Relaxed structures: In0.8125Ga0.1875As/AlAs0.25Sb0.75 on InP(001)

Each layer is strained to the substrate's lattice, and an alloy is one quasirandom cell.

A superlattice of the two layers (Al24As30Ga5In19Sb18), relaxed in r2SCAN:
96
Lattice="8.3226 0 0 0 8.3226 0 0 0 36.9372" pbc="T T T"
In 0.004 4.121 0.663
In 8.291 0.032 0.762
Ga 4.155 4.192 0.754
In 4.187 8.286 0.816
As 2.155 4.158 2.166
As 6.167 4.251 2.211
As 2.072 0.008 2.309
As 6.242 8.225 2.407
In 2.123 2.127 3.811
In 6.206 2.131 3.795
In 2.089 6.199 3.797
Ga 6.223 6.183 3.79
As 8.219 6.215 5.236
As 0 2.089 5.314
As 4.252 6.137 5.309
As 4.168 2.18 5.426
Ga 4.183 4.183 6.835
In 4.179 8.293 6.838
In 8.302 8.296 6.848
In 8.311 4.173 6.857
As 2.19 4.176 8.293
As 6.139 4.162 8.316
As 6.226 -0.001 8.44
As 2.094 8.314 8.414
In 2.128 6.2 9.947
In 6.198 6.199 9.946
In 2.13 2.127 9.952
In 6.201 2.124 9.952
As 8.32 6.212 11.448
As 8.313 2.106 11.481
As 4.181 2.191 11.617
As 4.168 6.139 11.588
In 8.295 8.301 13.01
Ga 4.192 4.185 13.081
In 8.289 4.18 13.072
In 4.179 8.31 13.051
As 2.178 4.171 14.483
As 6.144 4.258 14.624
As 6.245 8.219 14.647
As 2.066 8.318 14.553
In 2.097 2.103 16.067
In 6.221 2.069 16.107
In 2.108 6.225 16.093
Ga 6.21 6.252 16.127
As 8.242 6.246 17.565
As 4.236 6.267 17.65
As 0.017 2.074 17.653
As 4.139 2.057 17.696
Al 8.303 4.183 18.924
Al 4.174 4.162 18.979
Al 0.068 8.301 18.988
Al 4.08 0.006 19.067
As 2.044 0.001 20.501
Sb 2.054 4.177 20.525
Sb 6.266 0.012 20.552
Sb 6.263 4.142 20.565
Al 1.979 1.984 22.024
Al 2.066 6.359 22.005
Al 6.246 6.244 22.12
Al 6.357 2.071 22.174
As 0.043 2.061 23.595
Sb 4.131 2.064 23.581
Sb 0.028 6.255 23.674
Sb 4.126 6.259 23.659
Al 0.007 0.133 25.134
Al 0.023 4.023 25.115
Al 4.158 0.037 25.231
Al 4.141 4.125 25.209
Sb 2.056 0.068 26.782
Sb 6.27 0.071 26.774
Sb 2.054 4.089 26.788
Sb 6.268 4.094 26.776
Al 2.061 6.244 28.27
Al 6.263 6.259 28.288
Al 2.076 2.074 28.483
Al 6.244 2.063 28.496
As 0.014 2.046 29.877
As 4.144 2.056 29.859
Sb 0.016 6.273 29.894
Sb 4.147 6.263 29.873
Al 0.01 4.045 31.298
Al 4.153 4.032 31.314
Al 0.093 0.115 31.427
Al 4.059 0.13 31.404
As 2.085 0.097 32.916
Sb 6.228 0.072 32.918
Sb 2.07 4.105 32.913
Sb 6.255 4.085 32.89
Al 2.103 6.361 34.296
Al 6.211 6.23 34.392
Al 2.007 2.002 34.528
Al 6.344 2.088 34.6
Sb 0.021 6.28 35.88
As 0.022 2.041 35.999
Sb 4.13 6.182 35.98
Sb 4.169 2.14 36.08
